Relaxed structures from a DFT study of gaseous Ir(hfac); name: (hexafluoroacetylacetonato)iridium

They can include metastable forms and fragments. An ion may have rearranged or come apart. Learned potentials proposed many of the starting structures.

The neutral form of Ir(hfac) (5 C, 6 F, 1 H, 1 Ir and 2 O atoms, singlet), relaxed in ωB97X-D3(BJ):
15
pbc="F F F"
Ir 2.639 -1.038 -0.101
F -0.932 2.583 -0.942
C 0.375 2.313 -1.076
F 1.062 3.256 -0.412
F 0.687 2.413 -2.377
C 0.732 0.917 -0.547
O 1.974 0.651 -0.691
C -0.258 0.103 0.012
C -0.053 -1.183 0.524
C -1.229 -1.978 1.108
F -1.42 -3.11 0.413
F -2.373 -1.277 1.08
F -0.98 -2.312 2.383
O 1.043 -1.838 0.576
H -1.269 0.501 0.052

The cation of Ir(hfac) (5 C, 6 F, 1 H, 1 Ir and 2 O atoms, charge +1, doublet), relaxed in ωB97X-D3(BJ):
15
pbc="F F F"
Ir 0.526 -0.567 2.755
F -1.865 2.754 0.695
C -0.669 2.506 0.161
F -0.757 2.562 -1.165
F 0.206 3.415 0.585
C -0.205 1.101 0.623
O -0.029 1.057 1.894
C -0.037 0.065 -0.297
C 0.356 -1.231 0.036
C 0.49 -2.324 -1.056
F 0.324 -1.801 -2.268
F 1.698 -2.877 -0.974
F -0.441 -3.253 -0.843
O 0.631 -1.692 1.202
H -0.228 0.284 -1.347

The anion of Ir(hfac) (5 C, 6 F, 1 H, 1 Ir and 2 O atoms, charge -1, doublet), relaxed in ωB97X-D3(BJ):
15
pbc="F F F"
Ir 1.218 -1.256 -2.245
F -3.062 -1.564 -0.398
C -2.465 -0.35 -0.534
F -2.77 0.347 0.589
F -3.121 0.267 -1.551
C -0.978 -0.467 -0.799
O -0.74 -1.107 -1.921
C -0.071 0.078 0.128
C 1.336 0.104 0.136
C 2.055 0.771 1.291
F 2.833 1.81 0.885
F 1.224 1.271 2.239
F 2.895 -0.082 1.936
O 2.184 -0.379 -0.742
H -0.537 0.56 0.986
